Relaxed crystal structures

CsK2Sc(PO4)2 (P-3m1), relaxed in r2SCAN:
{"group": "P-3m1", "cell": {"a": 5.505, "c": 7.857}, "sites": [["Cs", "1a", 0, 0, 0], ["K", "2d", "1/3", "2/3", 0.2567], ["Sc", "1b", 0, 0, 0.5], ["P", "2d", "1/3", "2/3", 0.7201], ["O", "2d", "1/3", "2/3", 0.9125], ["O", "6i", 0.1808, 0.8192, 0.6519]]}

Li3In(PO4)2 (C2/m), relaxed in r2SCAN:
{"group": "C2/m", "cell": {"a": 8.305, "b": 5.506, "c": 6.205, "beta": 90.46}, "sites": [["Li", "2a", 0, 0, 0], ["Li", "4i", 0.3321, 0, 0.2175], ["In", "2c", 0, 0, 0.5], ["P", "4i", 0.3526, 0, 0.74], ["O", "4i", 0.2417, 0, 0.9302], ["O", "4i", 0.2572, 0, 0.5255], ["O", "8j", 0.0317, 0.276, 0.2541]]}

Ba2Zn(PO4)2 (P21/c), relaxed in r2SCAN:
{"group": "P2_1/n", "cell": {"a": 5.287, "b": 8.907, "c": 16.24, "beta": 89.26}, "sites": [["Ba", "4e", 0.7835, 0.2984, 0.02], ["Ba", "4e", 0.7549, 0.6498, 0.2298], ["Zn", "4e", 0.258, 0.0283, 0.1337], ["P", "4e", 0.7439, 0.8974, 0.0769], ["P", "4e", 0.2477, 0.3918, 0.1673], ["O", "4e", 0.6344, 1.0496, 0.1072], ["O", "4e", -0.0093, 0.8673, 0.1257], ["O", "4e", 0.806, 0.8964, 0.985], ["O", "4e", 0.5544, 0.7726, 0.0975], ["O", "4e", 0.5386, 0.3811, 0.1653], ["O", "4e", 0.1277, 0.2321, 0.1697], ["O", "4e", 0.1579, 0.4757, 0.2456], ["O", "4e", 0.1465, 0.4746, 0.0912]]}

InPO4 (Cmcm), relaxed in HSEsol:
{"group": "Cmcm", "cell": {"a": 5.29, "b": 7.998, "c": 6.765}, "sites": [["In", "4a", 0, 0, 0], ["P", "4c", 0, 0.3518, 0.25], ["O", "8f", 0, 0.252, 0.0611], ["O", "8g", 0.2397, 0.4652, 0.25]]}
